Relaxed point defects in FeAsTe (P21/c)

Each is one defect in a periodic cell, named by the atoms that it adds and removes. Nearby atoms may have rearranged, and its site needn't be the most stable one. Unless it was free, the lattice is the bulk crystal's, which may come from another functional.

One Te vacancy (As24Fe24Te23), relaxed in r2SCAN+rVV10:
71
Lattice="1.1497 0 11.31 8.6906 -6.0807 -5.7111 8.6906 6.0807 -5.7111" pbc="T T T"
As 16.064 -0.901 -10.507
Te 14.294 0.77 -9.335
Fe 14.07 -0.041 -6.923
As 16.168 0.888 -6.661
Te 13.071 2.272 -6.502
Te 10.499 3.841 -4.966
As 7.38 -0.893 -4.795
As 13.549 -0.915 -4.847
Fe 9.427 0.146 -4.566
Fe 15.661 0.053 -4.573
Fe 6.641 -2.994 -4.055
Fe 12.878 -3.017 -4.106
Fe 12.803 3.104 -4.089
Fe 6.625 3.103 -4.045
As 8.72 2.177 -3.792
As 8.587 -4.075 -3.716
Te 11.78 0.771 -3.689
Te 5.625 0.785 -3.624
Te 9.266 -0.806 -2.188
Te 15.407 -0.787 -2.164
As 12.295 -2.151 -2.054
Te 9.247 5.289 -2.105
As 12.318 3.944 -1.989
As 6.149 -2.133 -1.95
As 6.139 3.945 -1.943
Fe 8.256 -3.108 -1.729
Fe 8.244 2.987 -1.695
Fe 11.547 -0.055 -1.255
Fe 17.724 -0.046 -1.276
Fe 5.383 -0.054 -1.214
As 7.489 0.883 -0.971
As 13.64 0.894 -1.005
Te 10.565 -3.817 -0.821
Te 4.378 2.262 -0.782
Te 10.556 2.251 -0.821
Te 7.986 -2.264 0.714
Te 14.149 -2.257 0.662
Te 7.989 3.82 0.718
As 11.061 -0.911 0.847
As 4.883 -0.888 0.891
Fe 7.002 0.041 1.126
Fe 13.152 0.055 1.107
Fe 0.786 0.101 1.185
Fe 10.294 -2.989 1.582
Fe 10.3 3.101 1.592
As 12.4 -3.952 1.805
As 12.389 2.14 1.835
As 6.209 -3.944 1.868
As 6.253 2.12 1.88
Te 9.295 -5.293 2.015
Te 3.1 0.822 2.048
Te 9.308 0.773 2.019
Te 6.742 -0.792 3.545
Te 12.894 -0.791 3.57
As 9.804 3.95 3.688
As 9.878 -2.16 3.786
Fe 11.955 -3.129 3.897
Fe 11.909 3.005 3.928
Fe 5.725 -3.1 3.965
Fe 5.752 2.98 3.981
Fe 9.05 -0.043 4.447
Fe 2.861 -0.053 4.458
As 11.119 -5.139 4.681
As 4.969 0.901 4.698
As 11.129 0.937 4.655
Te 8.038 -3.816 4.84
Te 8.04 2.265 4.846
Te 5.461 -2.263 6.376
As 2.374 -0.899 6.561
Fe 4.477 0.048 6.793
Te 4.207 -0.767 9.224
